Relaxed structures: Fm-3m Rh(111) on F-43m ZnSe(111)A

9 cells of Rh(111) on 4 of ZnSe(111)A, with [01-1] along [10-1]; the film is strained by −0.8% and −0.8% in the plane and +0.6% along its normal. The learned potential PET-MAD placed the film on the substrate, for up to three pairs of terminations. DFT then relaxed up to 6 Å on each side of the interface, with the rest of the substrate held and the rest of the film rigid, and the same atoms of each slab alone.

The strained slab of Fm-3m Rh(111) alone (Rh54), relaxed in r2SCAN+rVV10:
54
Lattice="7.9828 0 0 -3.9914 6.9133 0 0 0 24" pbc="T T F"
Rh 1.334 6.139 6.55
Rh 1.334 1.53 6.55
Rh 3.995 1.53 6.55
Rh 6.656 1.53 6.55
Rh 0.003 3.834 6.55
Rh 2.664 3.834 6.55
Rh 5.325 3.834 6.55
Rh -1.327 6.139 6.55
Rh 3.995 6.139 6.55
Rh 0.009 2.295 8.709
Rh 2.67 2.295 8.709
Rh 5.331 2.295 8.709
Rh -1.322 4.6 8.709
Rh 1.339 4.6 8.709
Rh 4 4.6 8.709
Rh -2.652 6.904 8.709
Rh 0.009 6.904 8.709
Rh 2.67 6.904 8.709
Rh -0.01 0.77 10.895
Rh 2.651 0.77 10.895
Rh 5.311 0.77 10.895
Rh -1.341 3.074 10.895
Rh 1.32 3.074 10.895
Rh 3.981 3.074 10.895
Rh -2.671 5.379 10.895
Rh -0.01 5.379 10.895
Rh 2.651 5.379 10.895
Rh 1.335 1.53 13.105
Rh 3.996 1.53 13.105
Rh 6.657 1.53 13.105
Rh 0.004 3.835 13.105
Rh 2.665 3.835 13.105
Rh 5.326 3.835 13.105
Rh -1.326 6.139 13.105
Rh 1.335 6.139 13.105
Rh 3.996 6.139 13.105
Rh 0.006 2.295 15.28
Rh 2.667 2.295 15.28
Rh 5.328 2.295 15.28
Rh -1.324 4.599 15.28
Rh 1.337 4.599 15.28
Rh 3.998 4.599 15.28
Rh -2.655 6.904 15.28
Rh 0.006 6.904 15.28
Rh 2.667 6.904 15.28
Rh 0.007 0.76 17.432
Rh 2.668 0.76 17.432
Rh 5.329 0.76 17.432
Rh -1.324 3.065 17.432
Rh 1.337 3.065 17.432
Rh 3.998 3.065 17.432
Rh -2.654 5.369 17.432
Rh 0.007 5.369 17.432
Rh 2.668 5.369 17.432

The interface (Rh54Se28Zn28), relaxed in r2SCAN+rVV10:
110
Lattice="7.9828 0 0 -3.9914 6.9133 0 0 0 48" pbc="T T F"
Zn 5.972 1.14 7.069
Se -1.987 5.759 7.735
Se -0.062 2.266 7.834
Se 4.044 2.282 7.862
Se 2.007 5.814 7.867
Zn 1.977 3.442 8.6
Zn -1.993 3.614 8.784
Zn -3.844 6.835 8.785
Zn -0.131 6.833 8.788
Se 1.993 3.455 11.079
Se -1.996 3.461 11.209
Se -3.987 6.91 11.211
Se -0.004 6.912 11.214
Zn 1.996 1.152 11.983
Zn 5.987 1.152 11.983
Zn 0 4.609 11.983
Zn 3.991 4.609 11.983
Se 1.996 1.152 14.427
Se 5.987 1.152 14.427
Se 0 4.609 14.427
Se 3.991 4.609 14.427
Zn 0 2.304 15.242
Zn 3.991 2.304 15.242
Zn -1.996 5.761 15.242
Zn 1.996 5.761 15.242
Se 0 2.304 17.686
Se 3.991 2.304 17.686
Se -1.996 5.761 17.686
Se 1.996 5.761 17.686
Zn 0 0 18.501
Zn 3.991 0 18.501
Zn -1.996 3.457 18.501
Zn 1.996 3.457 18.501
Se 0 0 20.945
Se 3.991 0 20.945
Se -1.996 3.457 20.945
Se 1.996 3.457 20.945
Zn 1.996 1.152 21.76
Zn 5.987 1.152 21.76
Zn 0 4.609 21.76
Zn 3.991 4.609 21.76
Se 1.999 1.149 24.177
Se 6.035 1.132 24.198
Se 0.016 4.62 24.231
Se 4 4.645 24.195
Zn 4.018 2.309 24.825
Zn 0.034 2.316 25.035
Zn -1.975 5.774 25.039
Zn 2.01 5.756 25.098
Se 4.085 2.316 27.275
Se 0.003 2.03 27.482
Se -2.257 5.892 27.486
Se 2.14 5.826 27.585
Zn 1.966 3.393 27.878
Zn -0.07 6.846 27.884
Zn -1.789 3.573 27.967
Rh 3.778 2.218 29.935
Rh 1.077 2.201 30.013
Rh -1.572 6.808 30.031
Rh 6.428 2.201 30.127
Rh -0.219 4.522 30.133
Rh 5.091 4.529 30.117
Rh 2.445 4.556 30.082
Rh 1.129 6.819 30.106
Rh 3.77 6.827 30.117
Rh 3.767 0.682 32.194
Rh 2.437 2.98 32.177
Rh 5.093 2.981 32.231
Rh 1.112 0.684 32.251
Rh 6.436 0.675 32.307
Rh -0.216 2.984 32.27
Rh -1.547 5.291 32.273
Rh 1.11 5.287 32.294
Rh 3.767 5.293 32.292
Rh -0.226 1.461 34.449
Rh 2.431 1.459 34.414
Rh 5.077 1.464 34.432
Rh -1.568 3.761 34.444
Rh 1.102 3.756 34.434
Rh 3.758 3.754 34.428
Rh -0.238 6.072 34.444
Rh -2.889 6.067 34.45
Rh 2.425 6.062 34.464
Rh 1.103 2.222 36.651
Rh 3.763 2.222 36.651
Rh 6.424 2.222 36.651
Rh -0.228 4.527 36.651
Rh 2.433 4.527 36.651
Rh 5.094 4.527 36.651
Rh -1.558 6.831 36.651
Rh 1.103 6.831 36.651
Rh 3.763 6.831 36.651
Rh 1.105 0.682 38.826
Rh 3.766 0.682 38.826
Rh 6.427 0.682 38.826
Rh -0.226 2.987 38.826
Rh 2.435 2.987 38.826
Rh 5.096 2.987 38.826
Rh -1.556 5.291 38.826
Rh 1.105 5.291 38.826
Rh 3.766 5.291 38.826
Rh -0.226 1.452 40.979
Rh 2.435 1.452 40.979
Rh 5.096 1.452 40.979
Rh -1.556 3.757 40.979
Rh 1.105 3.757 40.979
Rh 3.766 3.757 40.979
Rh -2.886 6.061 40.979
Rh -0.225 6.061 40.979
Rh 2.435 6.061 40.979
